Relaxed surfaces of Au2Cs (Pmma)

Miller indices refer to the conventional cell with roughly a = 8.3 Å, b = 10.2 Å, c = 4.7 Å. A slab's termination, or an adsorbate's site, needn't be the most stable one. Unless it was free, the lattice is the bulk crystal's, which may come from another functional.

A (010) slab (32 Au and 16 Cs atoms), relaxed in r2SCAN+rVV10:
48
Lattice="8.3727 0 0 0 9.4106 0 0 0 36.8274" pbc="T T F"
Au 0 2.353 9.008
Au 4.186 7.058 9.008
Cs 2.727 0.59 10.189
Cs 5.645 4.116 10.189
Cs 1.459 5.295 10.189
Cs 6.914 8.821 10.189
Au 6.28 1.195 13.217
Au 2.092 3.511 13.217
Au 6.279 5.9 13.217
Au 2.094 8.216 13.217
Au 0.692 1.173 13.264
Au 7.681 3.532 13.264
Au 3.495 5.878 13.264
Au 4.878 8.238 13.264
Au 3.5 1.177 13.403
Au 4.873 3.529 13.403
Au 0.687 5.882 13.403
Au 7.686 8.234 13.403
Cs 6.211 0.029 16.425
Cs 2.162 4.676 16.425
Cs 6.348 4.735 16.425
Cs 2.025 9.381 16.425
Au 0 2.353 18.408
Au 4.186 2.353 18.42
Au 0 7.058 18.42
Au 4.186 7.058 18.408
Cs 6.348 0.029 20.402
Cs 2.025 4.676 20.402
Cs 6.211 4.735 20.402
Cs 2.162 9.381 20.402
Au 0.687 1.177 23.424
Au 7.686 3.529 23.424
Au 3.5 5.882 23.424
Au 4.873 8.234 23.424
Au 3.495 1.173 23.563
Au 6.279 1.195 23.611
Au 2.094 3.511 23.611
Au 4.878 3.532 23.563
Au 0.692 5.878 23.563
Au 6.28 5.9 23.611
Au 2.092 8.216 23.611
Au 7.681 8.238 23.563
Cs 1.459 0.59 26.639
Cs 6.914 4.116 26.639
Cs 2.727 5.295 26.639
Cs 5.645 8.821 26.639
Au 4.186 2.353 27.82
Au 0 7.058 27.82

A (010) slab (16 Au and 8 Cs atoms), relaxed in r2SCAN+rVV10 with the first 10 atoms held:
24
Lattice="4.7053 0 0 0 8.3727 0 0 0 33.6998" pbc="T T F"
Au 2.353 0 13.302
Au 2.353 4.186 13.302
Cs 4.648 2.093 15.286
Cs 0.057 6.28 15.286
Au 3.534 0.689 18.414
Au 1.205 2.093 18.414
Au 3.534 3.497 18.414
Au 1.171 4.875 18.414
Au 3.501 6.28 18.414
Au 1.171 7.684 18.414
Au 3.531 0.694 8.218
Au 1.188 2.093 8.154
Au 3.531 3.492 8.218
Au 1.175 4.88 8.218
Au 3.517 6.28 8.154
Au 1.175 7.679 8.218
Cs 4.692 2.093 11.308
Cs 0.014 6.28 11.308
Cs 4.582 2.093 21.529
Cs 0.124 6.28 21.529
Au 2.353 0 23.725
Au 2.353 4.186 23.725
Cs 0.003 2.093 25.53
Cs 4.702 6.28 25.53

A (110) slab (32 Au and 16 Cs atoms), relaxed in r2SCAN+rVV10 with the first 22 atoms held:
48
Lattice="9.4106 0 0 0 13.2147 0 0 0 29.3354" pbc="T T F"
Au 1.171 4.868 12.515
Au 5.877 4.868 12.515
Cs 4.648 9.051 12.686
Cs 9.353 9.051 12.686
Au 2.353 11.912 13.048
Au 7.058 11.912 13.048
Cs 0.057 1.559 13.411
Cs 4.763 1.559 13.411
Au 3.534 5.741 13.581
Au 8.239 5.741 13.581
Au 1.205 6.631 14.668
Au 5.91 6.631 14.668
Au 3.534 7.521 15.754
Au 8.239 7.521 15.754
Cs 0.057 11.703 15.925
Cs 4.763 11.703 15.925
Au 2.353 1.35 16.287
Au 7.058 1.35 16.287
Cs 4.648 4.211 16.649
Cs 9.353 4.211 16.649
Au 1.171 8.394 16.82
Au 5.877 8.394 16.82
Au 1.194 1.335 8.358
Cs 4.885 6.313 9.293
Au 3.529 2.148 9.391
Cs 0.153 6.416 9.355
Au 8.213 2 9.464
Cs 4.891 12.224 9.82
Au 2.461 9.086 9.97
Au 7.061 9.094 9.98
Cs 0.082 11.868 10.033
Au 5.877 2.939 10.377
Au 1.152 3.123 10.406
Au 3.524 4.022 11.419
Au 8.174 4.002 11.418
Au 8.23 9.24 17.916
Au 3.469 9.26 17.918
Au 5.858 10.14 18.929
Au 1.171 10.323 18.959
Cs 4.787 1.395 19.302
Au 2.356 4.168 19.355
Au 7.166 4.176 19.365
Cs 0.186 1.038 19.515
Au 8.234 11.114 19.944
Au 3.507 11.262 19.871
Cs 4.858 6.846 19.981
Cs 0.179 6.95 20.042
Au 5.9 11.927 20.978

A (130) slab (32 Au and 16 Cs atoms), relaxed in r2SCAN+rVV10 with the first 33 atoms held:
48
Lattice="4.7053 0 0 0 27.1191 0 0 0 33.7405" pbc="T T F"
Cs 0.057 3.141 12.395
Au 1.171 22.627 12.665
Au 3.534 23.903 13.184
Cs 4.648 16.27 13.454
Au 1.205 25.204 13.714
Cs 4.648 7.019 13.973
Au 3.534 26.504 14.243
Au 2.353 13.583 14.503
Au 1.171 0.661 14.763
Cs 0.057 20.147 15.032
Au 3.501 1.962 15.292
Cs 0.057 10.896 15.552
Au 1.171 3.263 15.821
Au 2.353 17.46 16.081
Au 3.534 4.539 16.341
Cs 4.648 24.025 16.611
Au 1.205 5.839 16.87
Cs 4.648 14.773 17.13
Au 3.534 7.14 17.4
Au 2.353 21.338 17.659
Au 1.171 8.416 17.919
Cs 0.057 0.783 18.189
Au 3.501 9.717 18.448
Cs 0.057 18.651 18.708
Au 1.171 11.018 18.978
Au 2.353 25.215 19.238
Au 3.534 12.294 19.497
Cs 4.648 4.66 19.767
Au 1.205 13.594 20.027
Cs 4.648 22.528 20.286
Au 3.534 14.895 20.556
Au 1.171 16.171 21.076
Cs 0.057 8.538 21.345
Cs 4.262 20.099 8.35
Au 1.911 22.219 9.791
Cs 4.31 24.749 10.124
Au 1.187 17.527 10.466
Au 3.521 18.647 11.221
Au 1.175 20.015 11.66
Au 2.351 5.632 11.887
Au 3.525 21.354 12.059
Au 3.495 17.398 21.765
Au 2.35 6.035 21.872
Au 1.084 18.876 22.085
Au 3.402 20.166 22.17
Cs 4.045 14.1 23.648
Au 1.651 16.648 23.93
Cs 3.968 18.799 25.175

A (121) slab (32 Au and 16 Cs atoms), relaxed in r2SCAN+rVV10 with the first 20 atoms held:
48
Lattice="9.6043 0 0 4.6104 13.1083 0 0 0 29.8927" pbc="T T F"
Au 12.101 9.394 12.586
Au 3.819 2.412 13.119
Au 8.617 2.406 13.126
Cs 5.446 11.552 13.067
Cs 3.141 5.889 13.782
Au 6.228 1.54 14.205
Au 1.454 1.571 14.166
Au 6.146 8.11 14.185
Cs 9.152 10.331 14.589
Au 8.67 0.706 15.245
Au 3.863 0.7 15.252
Cs 6.847 4.668 15.304
Au 9.796 6.826 15.785
Cs 12.745 8.985 16.266
Au 10.922 12.947 16.325
Au 6.125 12.953 16.318
Cs 10.44 3.322 16.982
Au 3.841 5.543 17.385
Au 8.534 12.082 17.404
Au 13.364 12.112 17.365
Cs 8.307 2.444 8.375
Au 8.607 5.891 8.978
Au 4.43 12.299 9.648
Au 11.005 5.016 9.919
Cs 2.786 0.945 9.991
Au 6.222 5.085 9.979
Cs 5.048 8.378 10.174
Au 3.818 4.227 10.858
Au 8.131 10.699 11.095
Au 8.602 4.209 11.154
Cs 11.157 12.587 11.562
Au 6.162 3.236 12.019
Au 1.438 3.339 12.092
Cs 9.128 7.417 12.065
Cs 6.793 7.492 17.977
Cs 4.838 2.35 18.32
Au 6.106 11.164 18.401
Au 10.994 11.283 18.469
Au 7.783 4.178 18.917
Au 8.581 10.138 19.228
Au 3.748 10.35 19.636
Cs 10.849 6.22 19.94
Cs 8.622 0.788 20.228
Au 2.013 2.501 20.322
Au 6.131 9.559 20.638
Au 10.948 9.616 20.627
Au 8.55 8.736 21.536
Cs 7.967 12.422 21.55
